Relaxed structures from a DFT study of P substituting for Al at the coincidence interface of RhAl(110) with O-terminated α-quartz SiO2(0001)

They can include metastable forms and reference structures, such as a clean host or a free molecule. Learned potentials proposed many of the starting structures, and made any amorphous part.

A periodic cell (Al60O72PRh61Si30), relaxed in r2SCAN with the first 38 atoms held:
224
Lattice="0 8.4245 0 -14.8926 0 0 0.5693 0.2004 23.4122" pbc="T T T"
Al -10.177 3.389 0.026
Al -4.3 7.672 0.021
Rh -2.67 1.131 0.125
Al -13.15 7.569 0.123
Rh -14.691 1.071 0.217
Rh -8.863 1.084 0.192
Rh -11.723 1.167 0.22
Rh -5.828 1.233 0.186
Rh -11.788 5.259 0.218
Rh -14.634 5.407 0.199
Rh -8.808 5.444 0.193
Rh -5.75 5.397 0.224
Rh -2.781 5.425 0.198
Si -7.641 7.001 20.704
Si -2.621 7.114 20.727
Si -10.2 2.523 20.787
Si -0.187 2.791 20.788
Si -5.125 2.963 20.756
Si -12.622 6.789 20.821
O -1.437 8.027 21.31
O -3.936 3.695 21.536
O -11.61 2.44 21.59
O -14.025 6.661 21.62
O -8.972 6.839 21.62
O -6.437 7.47 21.654
O -1.427 2.673 21.831
O -6.325 2.757 21.832
O -9.073 2.814 21.922
O -14.063 3.468 21.922
O -3.625 6.866 21.979
O -11.574 7.216 22.04
Al -0.347 7.653 22.608
Al -12.498 3.417 22.828
Al -9.851 7.687 22.899
Al -3.614 3.521 23.243
Al -6.742 3.625 23.315
Al -0.682 3.595 23.274
Al -6.664 7.776 23.361
Al -1.288 1.241 2.142
Al -7.28 1.26 2.136
Al -4.259 1.27 2.081
Rh -2.771 3.341 2.115
Rh -14.691 3.365 2.134
Al -7.256 5.484 2.129
Al -1.297 5.47 2.114
Al -10.228 1.25 2.176
Al -13.202 1.262 2.169
Rh -11.71 3.346 2.189
Rh -8.721 3.375 2.159
Rh -5.759 3.371 2.158
Al -13.198 5.448 2.192
Al -10.232 5.478 2.168
Al -4.266 5.468 2.151
Rh -14.703 7.541 2.196
Rh -11.684 7.566 2.187
Rh -8.732 7.581 2.189
Rh -5.758 7.597 2.162
Rh -2.792 7.596 2.169
Al -13.21 3.36 4.233
Al -10.227 3.369 4.226
Al -7.24 3.374 4.223
Al -4.269 3.365 4.2
Al -1.284 3.364 4.183
Rh -2.782 5.459 4.247
Al -13.195 7.574 4.213
Al -7.258 7.587 4.224
Al -4.266 7.59 4.209
Al -1.301 7.573 4.215
Rh -14.688 1.263 4.258
Rh -11.711 1.264 4.291
Rh -8.735 1.283 4.283
Rh -5.759 1.27 4.256
Rh -2.787 1.28 4.252
Rh -14.693 5.46 4.278
Rh -11.709 5.475 4.287
Rh -8.73 5.476 4.28
Rh -5.761 5.49 4.265
Al -10.206 7.58 4.256
Al -1.288 1.217 6.305
Rh -11.717 3.375 6.34
Rh -8.737 3.384 6.349
Rh -5.762 3.382 6.329
Rh -2.757 3.366 6.333
Al -1.293 5.519 6.317
Rh -14.679 7.584 6.318
Rh -11.716 7.585 6.347
Rh -5.766 7.591 6.337
Rh -2.792 7.585 6.316
Al -13.199 1.263 6.379
Al -10.216 1.267 6.402
Al -7.243 1.266 6.391
Al -4.282 1.266 6.363
Rh 0.135 3.368 6.39
Al -13.198 5.474 6.382
Al -10.219 5.479 6.395
Al -7.247 5.489 6.395
Al -4.274 5.48 6.357
Rh -8.726 7.593 6.356
Rh -2.741 5.427 8.336
Rh -11.714 1.269 8.44
Rh -2.718 1.31 8.358
Rh 0.185 1.27 8.405
P -1.32 3.35 8.381
Al -13.158 3.373 8.427
Al -7.265 3.375 8.448
Al -4.356 3.377 8.408
Rh 0.182 5.461 8.384
Al -4.303 7.581 8.438
Al -1.252 7.596 8.427
Rh -8.729 1.263 8.459
Rh -5.743 1.256 8.454
Al -10.222 3.374 8.49
Rh -11.717 5.466 8.457
Rh -8.726 5.501 8.451
Rh -5.749 5.5 8.466
Al -13.228 7.576 8.47
Al -10.242 7.587 8.45
Al -7.223 7.605 8.526
Rh 0.021 3.378 10.222
Rh -2.812 3.412 10.263
Rh -2.749 7.422 10.342
Rh -11.784 3.259 10.413
Rh -8.726 3.33 10.403
Rh -5.758 3.292 10.416
Rh -11.766 7.536 10.388
Rh -8.786 7.529 10.408
Rh 0.163 7.398 10.472
Rh -5.689 7.593 10.545
Al -13.334 1.223 10.705
Al -4.059 1.215 10.692
Rh -1.354 1.181 10.729
Al -10.267 1.293 10.697
Al -7.26 5.564 10.663
Al -13.241 5.402 10.756
Al -10.196 5.453 10.758
Al -7.185 1.244 10.91
Al -1.362 5.375 10.902
Al -4.253 5.48 10.863
O -9.84 0.301 12.125
O -12.663 4.465 12.183
O -7.058 4.632 12.177
O -13.444 1.457 12.428
O -4.066 1.415 12.539
O -10.397 5.654 12.493
O -7.579 1.448 12.63
Al -3.916 3.251 12.619
Al -1.764 7.475 12.576
O -4.561 5.081 12.674
O -1.448 5.639 12.737
O -5.461 7.612 12.785
O -0.216 7.966 13.125
Si -8.758 0.586 13.322
Si -11.504 4.806 13.296
Si -6.031 4.797 13.402
Si -4.502 0.183 13.524
Si -13.961 0.553 13.639
O -2.544 3.364 13.638
O -10.769 3.498 13.915
O -8.152 7.636 13.923
O -5.426 3.326 13.978
Si -1.627 4.603 13.999
O -3 7.817 13.991
O -12.724 8.12 14.252
O -0.218 4.034 14.535
O -12.228 5.548 14.534
O -9.539 1.295 14.552
O -6.759 5.514 14.645
O 0.29 1.429 14.836
O -4.932 0.934 14.897
O -2.311 5.523 15.146
Si -10.29 2.584 15.15
Si -7.701 6.755 15.18
Si -12.638 6.897 15.3
Si -5.342 2.422 15.376
Si -2.776 7.011 15.485
Si -0.158 2.776 15.563
O -11.6 2.206 16.024
O -6.791 2.422 16.025
O -9.048 6.325 15.981
O -14.08 6.739 16.022
O -1.61 2.562 16.234
O -9.251 3.304 16.175
O -4.206 6.981 16.164
O -4.22 3.06 16.34
O -6.778 7.539 16.253
O -11.534 7.186 16.433
O -1.631 7.713 16.365
O -13.996 3.147 16.713
Si -7.91 3.019 17.028
Si -10.074 6.964 17.067
Si -0.258 7.233 17.116
Si -5.448 7.349 17.141
Si -12.508 2.815 17.209
Si -2.842 2.923 17.198
O -7.399 4.412 17.645
O -9.589 8.413 17.579
O -11.91 4.195 17.78
O -5.159 0.325 17.886
O -2.545 4.304 17.983
O 0.288 8.504 17.951
O -0.542 6.002 18.115
O -8.105 1.985 18.248
O -5.562 6.147 18.201
O -2.985 1.736 18.275
O -12.579 1.734 18.404
O -10.171 6.016 18.381
Si -8.853 0.685 18.831
Si -6.462 4.969 18.838
Si -4.049 0.755 18.988
Si -11.092 4.851 19
Si -1.422 4.943 18.958
Si -13.606 0.689 19.063
O -5.543 3.785 19.42
O -0.456 3.777 19.545
O -3.303 7.836 19.457
O -7.823 8.073 19.498
O -10.186 3.744 19.725
O -12.71 7.947 19.718
O -9.898 1.15 19.987
O -7.356 5.555 20.038
O -12.133 5.434 20.11
O 0.434 1.425 20.224
O -4.715 1.476 20.25
O -2.102 5.676 20.209

A periodic cell (Al60O72PRh61Si30), relaxed in r2SCAN with the first 38 atoms held:
224
Lattice="0 8.4245 0 -14.8926 0 0 0.5693 0.2004 23.4122" pbc="T T T"
Al -10.177 3.389 0.026
Al -4.3 7.672 0.021
Rh -2.67 1.131 0.125
Al -13.15 7.569 0.123
Rh -14.691 1.071 0.217
Rh -8.863 1.084 0.192
Rh -11.723 1.167 0.22
Rh -5.828 1.233 0.186
Rh -11.788 5.259 0.218
Rh -14.634 5.407 0.199
Rh -8.808 5.444 0.193
Rh -5.75 5.397 0.224
Rh -2.781 5.425 0.198
Si -7.641 7.001 20.704
Si -2.621 7.114 20.727
Si -10.2 2.523 20.787
Si -0.187 2.791 20.788
Si -5.125 2.963 20.756
Si -12.622 6.789 20.821
O -1.437 8.027 21.31
O -3.936 3.695 21.536
O -11.61 2.44 21.59
O -14.025 6.661 21.62
O -8.972 6.839 21.62
O -6.437 7.47 21.654
O -1.427 2.673 21.831
O -6.325 2.757 21.832
O -9.073 2.814 21.922
O -14.063 3.468 21.922
O -3.625 6.866 21.979
O -11.574 7.216 22.04
Al -0.347 7.653 22.608
Al -12.498 3.417 22.828
Al -9.851 7.687 22.899
Al -3.614 3.521 23.243
Al -6.742 3.625 23.315
Al -0.682 3.595 23.274
Al -6.664 7.776 23.361
Al -1.292 1.242 2.142
Al -7.285 1.262 2.135
Al -4.261 1.271 2.083
Rh -2.775 3.34 2.105
Rh -14.696 3.366 2.127
Al -7.26 5.486 2.129
Al -1.301 5.472 2.115
Al -13.207 1.262 2.17
Al -10.232 1.251 2.175
Rh -11.713 3.348 2.184
Rh -8.726 3.377 2.16
Rh -5.766 3.373 2.153
Al -13.203 5.451 2.194
Al -10.236 5.479 2.169
Al -4.268 5.47 2.151
Rh -14.709 7.541 2.184
Rh -11.688 7.567 2.186
Rh -8.738 7.582 2.187
Rh -5.765 7.599 2.158
Rh -2.797 7.599 2.16
Rh -14.698 1.254 4.247
Rh -5.77 1.275 4.247
Rh -2.791 1.279 4.243
Al -13.209 3.362 4.216
Al -10.238 3.373 4.228
Al -7.25 3.379 4.222
Al -4.277 3.37 4.189
Al -1.294 3.365 4.177
Rh -2.788 5.468 4.233
Al -13.209 7.575 4.21
Al -7.266 7.591 4.222
Al -4.273 7.593 4.201
Al -1.307 7.575 4.215
Rh -11.717 1.264 4.288
Rh -8.746 1.287 4.281
Rh -14.706 5.472 4.268
Rh -11.716 5.48 4.284
Rh -8.738 5.48 4.281
Rh -5.771 5.495 4.259
Al -10.213 7.582 4.253
Al -4.29 1.271 6.348
Al -1.301 1.262 6.348
Rh -14.704 3.363 6.294
Rh -11.722 3.382 6.342
Rh -8.751 3.389 6.348
Rh -5.783 3.392 6.318
Rh -2.8 3.377 6.284
Rh -14.7 7.584 6.315
Rh -11.725 7.587 6.338
Rh -5.779 7.601 6.326
Rh -2.799 7.587 6.29
Al -13.211 1.262 6.376
Al -10.232 1.275 6.408
Al -7.262 1.274 6.38
Al -13.213 5.476 6.379
Al -10.229 5.482 6.398
Al -7.255 5.496 6.401
Al -4.287 5.489 6.351
Al -1.311 5.478 6.358
Rh -8.74 7.599 6.355
Rh -11.728 1.282 8.439
Rh -5.775 1.273 8.42
Rh -2.811 1.267 8.363
Rh 0.191 1.25 8.421
Al -13.236 3.368 8.424
Al -7.279 3.385 8.446
Al -4.342 3.385 8.386
Al -1.288 3.351 8.371
Rh -2.812 5.468 8.358
Rh 0.192 5.469 8.4
Al -13.223 7.582 8.441
Al -10.26 7.592 8.447
Al -4.309 7.583 8.426
Al -1.3 7.586 8.403
Rh -8.742 1.269 8.465
Al -10.245 3.378 8.495
Rh -11.727 5.466 8.458
Rh -8.74 5.505 8.456
Rh -5.774 5.522 8.467
Al -7.239 7.611 8.523
Rh 0.121 3.394 10.344
Rh -2.828 3.5 10.315
Rh -11.825 3.261 10.413
Rh -8.755 3.348 10.41
Rh -5.815 3.306 10.379
Rh -11.788 7.544 10.382
Rh -8.807 7.531 10.41
Rh -2.769 7.459 10.36
Rh 0.136 7.464 10.405
Rh -5.682 7.628 10.533
Al -4.211 1.288 10.578
Al -10.3 1.313 10.687
Al -7.256 5.589 10.685
Al -13.412 1.224 10.815
Rh -1.346 1.206 10.844
Al -1.328 5.424 10.798
Al -13.236 5.45 10.763
Al -10.217 5.457 10.761
Al -7.21 1.254 10.905
Al -4.24 5.507 11.089
O -9.9 0.29 12.098
O -6.924 4.557 12.096
P -2.479 2.451 12.205
O -12.657 4.486 12.183
O -13.298 1.304 12.537
O -3.837 1.541 12.548
O -10.39 5.663 12.496
O -7.694 1.508 12.581
Al -1.54 7.557 12.574
O -1.399 5.637 12.67
O -5.422 7.953 12.674
O -4.576 5.357 12.814
Si -8.82 0.599 13.299
Si -11.494 4.819 13.305
Si -5.952 4.757 13.405
Si -4.37 0.286 13.537
O -0.115 7.839 13.48
O -2.37 3.255 13.558
Si -13.872 0.508 13.797
O -10.759 3.513 13.921
Si -1.554 4.649 13.945
O -8.164 7.674 13.89
O -2.935 7.837 13.959
O -5.558 3.343 14.075
O -9.607 1.275 14.537
O -12.217 5.56 14.541
O -6.809 5.55 14.541
O -12.619 8.171 14.489
O -0.18 4.095 14.552
O -4.795 0.997 14.912
O -14.529 1.518 14.879
O -2.379 5.464 15.053
Si -7.693 6.771 15.131
Si -10.285 2.592 15.155
Si -5.326 2.463 15.39
Si -12.599 6.855 15.408
Si -2.769 6.978 15.432
Si -0.117 2.845 15.605
O -11.593 2.253 16.047
O -9.026 6.347 15.97
O -9.192 3.271 16.147
O -14.046 6.657 16.104
O -4.192 6.971 16.121
O -6.724 2.296 16.151
O -1.59 2.623 16.225
O -6.752 7.549 16.202
O -1.61 7.624 16.337
O -4.198 3.116 16.353
O -11.517 7.061 16.573
O -13.976 3.241 16.762
Si -7.874 2.988 17.041
Si -10.013 6.941 17.108
Si -0.245 7.213 17.137
Si -5.434 7.348 17.1
Si -12.489 2.858 17.237
Si -2.833 2.951 17.201
O -7.373 4.401 17.626
O -9.57 8.416 17.589
O -11.854 4.224 17.799
O -5.129 0.312 17.864
O 0.287 8.522 17.928
O -2.53 4.326 17.997
O -0.537 6.034 18.192
O -5.555 6.151 18.169
O -2.964 1.742 18.262
O -8.143 2.02 18.304
O -12.587 1.757 18.415
O -10.055 6.005 18.438
Si -6.45 4.976 18.819
Si -8.859 0.694 18.852
Si -4.034 0.758 18.969
Si -11.037 4.872 19.02
Si -1.421 4.951 18.989
Si -13.611 0.696 19.056
O -5.535 3.8 19.427
O -3.287 7.841 19.454
O -7.82 8.092 19.517
O -0.45 3.782 19.553
O -10.161 3.746 19.743
O -12.725 7.947 19.716
O -9.92 1.136 20.004
O -7.346 5.567 20.019
O -12.1 5.448 20.114
O 0.425 1.422 20.221
O -4.709 1.483 20.23
O -2.113 5.661 20.245

A periodic cell (Al60O72PRh61Si30), relaxed in r2SCAN with the first 38 atoms held:
224
Lattice="0 8.4245 0 -14.8926 0 0 0.5693 0.2004 23.4122" pbc="T T T"
Al -10.177 3.389 0.026
Al -4.3 7.672 0.021
Rh -2.67 1.131 0.125
Al -13.15 7.569 0.123
Rh -14.691 1.071 0.217
Rh -8.863 1.084 0.192
Rh -11.723 1.167 0.22
Rh -5.828 1.233 0.186
Rh -11.788 5.259 0.218
Rh -14.634 5.407 0.199
Rh -8.808 5.444 0.193
Rh -5.75 5.397 0.224
Rh -2.781 5.425 0.198
Si -7.641 7.001 20.704
Si -2.621 7.114 20.727
Si -10.2 2.523 20.787
Si -0.187 2.791 20.788
Si -5.125 2.963 20.756
Si -12.622 6.789 20.821
O -1.437 8.027 21.31
O -3.936 3.695 21.536
O -11.61 2.44 21.59
O -14.025 6.661 21.62
O -8.972 6.839 21.62
O -6.437 7.47 21.654
O -1.427 2.673 21.831
O -6.325 2.757 21.832
O -9.073 2.814 21.922
O -14.063 3.468 21.922
O -3.625 6.866 21.979
O -11.574 7.216 22.04
Al -0.347 7.653 22.608
Al -12.498 3.417 22.828
Al -9.851 7.687 22.899
Al -3.614 3.521 23.243
Al -6.742 3.625 23.315
Al -0.682 3.595 23.274
Al -6.664 7.776 23.361
Al -1.291 1.236 2.142
Al -7.279 1.259 2.137
Al -4.26 1.267 2.083
Rh -2.774 3.337 2.11
Rh -14.694 3.362 2.129
Al -7.256 5.482 2.132
Al -1.298 5.467 2.116
Al -10.227 1.248 2.175
Al -13.204 1.258 2.169
Rh -11.708 3.344 2.186
Rh -8.72 3.374 2.161
Rh -5.762 3.37 2.159
Al -13.2 5.446 2.195
Al -10.233 5.475 2.17
Al -4.266 5.465 2.153
Rh -14.706 7.538 2.188
Rh -11.684 7.563 2.184
Rh -8.732 7.579 2.188
Rh -5.761 7.595 2.162
Rh -2.794 7.593 2.163
Rh -2.787 1.27 4.246
Al -13.203 3.358 4.217
Al -10.225 3.37 4.227
Al -7.239 3.373 4.234
Al -4.275 3.36 4.197
Al -1.289 3.358 4.178
Rh -2.783 5.458 4.238
Al -13.201 7.567 4.208
Al -7.26 7.585 4.227
Al -4.266 7.585 4.207
Al -1.306 7.566 4.217
Rh -14.694 1.247 4.251
Rh -11.708 1.258 4.287
Rh -8.734 1.282 4.282
Rh -5.762 1.267 4.256
Rh -14.7 5.465 4.273
Rh -11.709 5.473 4.284
Rh -8.73 5.474 4.284
Rh -5.763 5.487 4.267
Al -10.202 7.575 4.251
Al -1.301 1.252 6.344
Rh -14.697 3.364 6.304
Rh -11.707 3.392 6.341
Rh -5.766 3.378 6.344
Rh -2.789 3.363 6.296
Rh -14.693 7.565 6.32
Rh -11.711 7.564 6.336
Rh -5.771 7.589 6.337
Rh -2.793 7.572 6.301
Al -13.204 1.254 6.353
Al -10.207 1.268 6.389
Al -7.243 1.268 6.395
Al -4.287 1.261 6.365
Rh -8.742 3.385 6.358
Al -13.202 5.469 6.39
Al -10.223 5.477 6.405
Al -7.248 5.484 6.399
Al -4.277 5.472 6.362
Al -1.3 5.463 6.364
Rh -8.732 7.59 6.362
Rh -2.784 1.231 8.379
Rh 0.192 1.245 8.383
Rh -11.706 1.27 8.357
Al -1.297 3.339 8.376
Al -13.215 3.373 8.387
Al -4.275 3.366 8.431
Rh -2.793 5.467 8.376
Al -13.213 7.561 8.403
Al -4.322 7.572 8.44
Al -1.265 7.577 8.398
Rh -8.727 1.266 8.46
Rh -5.755 1.26 8.465
Al -10.254 3.358 8.51
Al -7.268 3.375 8.455
Rh -8.739 5.503 8.457
Rh -5.764 5.49 8.473
Rh 0.202 5.454 8.466
Al -10.264 7.598 8.469
Al -7.225 7.604 8.521
Rh -11.708 5.457 8.558
Rh 0.166 3.257 10.342
Rh -2.736 7.439 10.342
Rh -11.925 3.045 10.44
Rh -8.758 3.345 10.407
Rh -5.74 3.303 10.419
Rh -2.788 3.44 10.36
Rh -8.788 7.542 10.409
Rh 0.21 7.565 10.42
Rh -11.896 7.768 10.411
Rh -5.705 7.596 10.551
Al -4.065 1.21 10.693
Rh -1.382 1.222 10.703
Al -10.203 1.289 10.705
Al -13.212 5.471 10.727
Al -10.205 5.501 10.726
Al -7.267 5.558 10.664
Al -1.284 5.401 10.769
Al -7.179 1.275 10.924
Al -4.261 5.511 10.871
P -13.461 1.205 10.973
O -12.692 4.451 12.136
O -9.835 0.302 12.151
O -7.084 4.644 12.193
O -4.085 1.41 12.541
O -10.454 5.658 12.452
O -13.469 1.443 12.585
O -7.572 1.447 12.65
Al -3.992 3.241 12.649
O -1.348 5.642 12.643
Al -1.701 7.491 12.554
O -4.579 5.081 12.677
O -5.486 7.604 12.787
Si -8.753 0.589 13.342
Si -11.531 4.781 13.259
Si -6.049 4.808 13.406
O -0.317 8.011 13.413
Si -4.508 0.164 13.517
O -2.511 3.378 13.507
Si -13.989 0.509 13.825
O -10.769 3.483 13.871
Si -1.586 4.607 13.899
O -8.155 7.637 13.947
O -5.432 3.327 13.984
O -3.018 7.799 13.962
O -12.709 8.073 14.302
O -0.2 4.015 14.479
O -12.249 5.498 14.521
O -9.546 1.298 14.568
O -6.759 5.51 14.664
O -4.935 0.924 14.893
O -14.463 1.477 15.009
Si -10.301 2.598 15.139
O -2.287 5.513 15.05
Si -7.691 6.757 15.198
Si -12.631 6.828 15.331
Si -5.35 2.406 15.38
Si -2.765 6.988 15.44
Si -0.134 2.848 15.605
O -11.629 2.257 16.005
O -6.8 2.416 16.023
O -9.027 6.315 16.006
O -14.072 6.693 16.053
O -4.188 6.939 16.145
O -1.604 2.61 16.219
O -9.257 3.319 16.162
O -4.22 3.051 16.33
O -6.756 7.541 16.256
O -1.629 7.679 16.344
O -11.522 7.109 16.457
O -13.998 3.296 16.753
Si -7.92 3.025 17.021
Si -10.055 6.949 17.089
Si -0.266 7.216 17.121
Si -5.418 7.335 17.129
Si -12.517 2.861 17.21
Si -2.843 2.934 17.192
O -7.395 4.412 17.64
O -9.599 8.416 17.576
O -11.863 4.209 17.791
O -5.124 0.316 17.863
O 0.275 8.494 17.948
O -2.561 4.314 17.983
O -0.556 6 18.133
O -8.12 1.99 18.239
O -5.548 6.141 18.196
O -2.966 1.738 18.262
O -12.61 1.743 18.371
O -10.133 6.028 18.422
Si -8.859 0.687 18.829
Si -6.458 4.97 18.834
Si -4.032 0.757 18.978
Si -11.066 4.862 19.021
Si -1.437 4.939 18.967
Si -13.614 0.688 19.054
O -5.545 3.784 19.419
O -0.469 3.771 19.544
O -3.29 7.839 19.453
O -7.828 8.078 19.499
O -10.166 3.751 19.739
O -12.713 7.948 19.712
O -9.908 1.152 19.98
O -7.354 5.56 20.029
O -12.126 5.435 20.115
O 0.434 1.426 20.218
O -4.71 1.481 20.232
O -2.114 5.668 20.219

A periodic cell (Al60O72PRh61Si30), relaxed in r2SCAN with the first 38 atoms held:
224
Lattice="0 8.4245 0 -14.8926 0 0 0.5693 0.2004 23.4122" pbc="T T T"
Al -10.177 3.389 0.026
Al -4.3 7.672 0.021
Rh -2.67 1.131 0.125
Al -13.15 7.569 0.123
Rh -14.691 1.071 0.217
Rh -8.863 1.084 0.192
Rh -11.723 1.167 0.22
Rh -5.828 1.233 0.186
Rh -11.788 5.259 0.218
Rh -14.634 5.407 0.199
Rh -8.808 5.444 0.193
Rh -5.75 5.397 0.224
Rh -2.781 5.425 0.198
Si -7.641 7.001 20.704
Si -2.621 7.114 20.727
Si -10.2 2.523 20.787
Si -0.187 2.791 20.788
Si -5.125 2.963 20.756
Si -12.622 6.789 20.821
O -1.437 8.027 21.31
O -3.936 3.695 21.536
O -11.61 2.44 21.59
O -14.025 6.661 21.62
O -8.972 6.839 21.62
O -6.437 7.47 21.654
O -1.427 2.673 21.831
O -6.325 2.757 21.832
O -9.073 2.814 21.922
O -14.063 3.468 21.922
O -3.625 6.866 21.979
O -11.574 7.216 22.04
Al -0.347 7.653 22.608
Al -12.498 3.417 22.828
Al -9.851 7.687 22.899
Al -3.614 3.521 23.243
Al -6.742 3.625 23.315
Al -0.682 3.595 23.274
Al -6.664 7.776 23.361
Al -1.282 1.248 2.143
Al -7.272 1.267 2.138
Al -4.252 1.275 2.081
Rh -2.764 3.346 2.111
Rh -14.683 3.371 2.128
Al -7.251 5.49 2.127
Al -4.26 5.475 2.149
Al -1.291 5.479 2.111
Al -13.196 1.268 2.17
Al -10.221 1.257 2.177
Rh -11.697 3.352 2.187
Rh -8.712 3.38 2.162
Rh -5.753 3.376 2.156
Al -13.19 5.457 2.19
Al -10.223 5.485 2.166
Rh -14.695 7.55 2.189
Rh -11.673 7.573 2.183
Rh -8.723 7.588 2.188
Rh -5.753 7.603 2.161
Rh -2.783 7.603 2.162
Al -13.185 3.37 4.215
Al -10.212 3.38 4.23
Al -7.223 3.384 4.231
Al -4.263 3.372 4.192
Al -1.271 3.372 4.176
Rh -2.77 5.474 4.233
Al -13.181 7.588 4.206
Al -7.246 7.599 4.225
Al -4.254 7.601 4.202
Al -1.289 7.587 4.216
Rh -14.677 1.267 4.254
Rh -11.695 1.273 4.29
Rh -8.72 1.295 4.285
Rh -5.746 1.279 4.259
Rh -2.773 1.286 4.25
Rh -14.681 5.482 4.261
Rh -11.69 5.49 4.279
Rh -8.715 5.487 4.28
Rh -5.753 5.5 4.26
Al -10.19 7.592 4.255
Al -1.276 1.272 6.345
Rh -14.67 3.384 6.305
Rh -11.69 3.392 6.343
Rh -5.742 3.393 6.346
Rh -2.772 3.381 6.296
Al -4.276 5.49 6.331
Al -1.277 5.489 6.317
Rh -14.661 7.603 6.312
Rh -11.694 7.605 6.344
Rh -5.75 7.604 6.337
Rh -2.779 7.595 6.303
Al -13.179 1.28 6.383
Al -10.194 1.286 6.403
Al -7.223 1.284 6.395
Al -4.263 1.279 6.37
Rh -8.714 3.401 6.352
Al -13.164 5.492 6.355
Al -10.197 5.496 6.394
Al -7.227 5.501 6.398
Rh -8.706 7.609 6.359
Al -1.273 3.303 8.337
Rh -2.739 5.485 8.345
Rh -2.754 1.239 8.43
Rh -11.687 1.303 8.443
Al -13.201 3.402 8.44
Al -4.239 3.378 8.445
Rh -11.701 5.489 8.442
Rh 0.203 5.511 8.371
Al -4.293 7.594 8.449
Al -1.23 7.657 8.365
Rh -14.647 1.272 8.459
Rh -8.705 1.283 8.462
Rh -5.729 1.275 8.457
Al -10.192 3.402 8.48
Al -7.229 3.394 8.454
Rh -8.701 5.523 8.454
Rh -5.719 5.51 8.469
Al -13.189 7.598 8.469
Al -10.221 7.609 8.452
Al -7.194 7.621 8.528
Rh 0.067 3.542 10.339
P -1.354 5.438 10.319
Rh -11.74 3.313 10.396
Rh -5.689 3.311 10.419
Rh -8.694 3.36 10.402
Rh -2.717 3.515 10.377
Rh -2.676 7.402 10.354
Rh -11.745 7.563 10.392
Rh -8.754 7.555 10.411
Rh 0.136 7.329 10.453
Rh -5.655 7.623 10.556
Al -4.007 1.243 10.736
Al -13.288 1.298 10.698
Al -10.231 1.325 10.693
Al -7.232 5.579 10.668
Rh -1.308 1.234 10.774
Al -13.111 5.459 10.787
Al -10.156 5.495 10.791
Al -7.155 1.283 10.925
Al -4.273 5.521 10.904
O -9.829 0.329 12.128
O -12.628 4.482 12.209
O -7.044 4.676 12.203
O -13.203 1.491 12.433
O -10.354 5.655 12.534
O -4.012 1.446 12.591
O -7.572 1.475 12.644
Al -1.806 7.418 12.63
Al -3.903 3.287 12.694
O -4.544 5.118 12.708
O -0.412 8.471 12.705
O -5.452 7.654 12.788
O -1.181 5.887 13.11
Si -8.747 0.601 13.328
Si -11.46 4.79 13.319
Si -6.022 4.833 13.426
Si -14.003 0.637 13.516
O -2.421 3.473 13.519
Si -4.494 0.204 13.554
O -10.723 3.469 13.899
O -8.13 7.647 13.913
O -5.397 3.359 14.003
O -3.027 7.804 14.037
Si -1.572 4.696 14.092
O -13.01 7.917 14.09
O -9.534 1.274 14.578
O -12.185 5.483 14.588
O -0.222 4.065 14.716
O -6.747 5.538 14.678
O 0.289 1.443 14.776
O -4.964 0.952 14.914
Si -10.302 2.564 15.159
Si -7.714 6.774 15.188
O -2.482 5.422 15.254
Si -12.697 6.848 15.258
Si -5.368 2.436 15.398
Si -2.815 6.962 15.523
Si -0.199 2.724 15.607
O -11.649 2.204 15.987
O -6.832 2.454 16.006
O -9.076 6.342 15.958
O -14.061 6.65 16.096
O -1.673 2.464 16.214
O -9.299 3.287 16.216
O -4.23 7.049 16.221
O -11.542 7.311 16.291
O -6.815 7.561 16.28
O -1.607 7.657 16.328
O -4.256 3.056 16.377
O -14.063 2.989 16.808
Si -7.94 3.017 17.043
Si -10.133 6.995 17.01
Si -0.258 7.205 17.134
Si -12.532 2.76 17.218
Si -2.864 2.894 17.206
Si -5.492 7.369 17.177
O -9.627 8.416 17.582
O -7.434 4.407 17.668
O -11.978 4.158 17.787
O -5.221 0.336 17.944
O 0.284 8.498 17.939
O -2.531 4.268 17.987
O -8.103 1.962 18.248
O -0.567 6.009 18.16
O -5.593 6.142 18.21
O -3.011 1.716 18.291
O -10.279 6.017 18.299
O -12.523 1.673 18.41
Si -8.868 0.671 18.829
Si -6.481 4.959 18.85
Si -4.072 0.744 19.012
Si -11.134 4.835 18.979
Si -1.438 4.93 18.977
Si -13.605 0.676 19.056
O -5.55 3.772 19.414
O -3.316 7.823 19.458
O -7.839 8.049 19.482
O -0.454 3.782 19.555
O -10.204 3.741 19.707
O -12.72 7.928 19.709
O -9.893 1.145 19.997
O -12.14 5.426 20.117
O -7.361 5.542 20.06
O 0.439 1.431 20.207
O -2.128 5.661 20.222
O -4.71 1.468 20.285
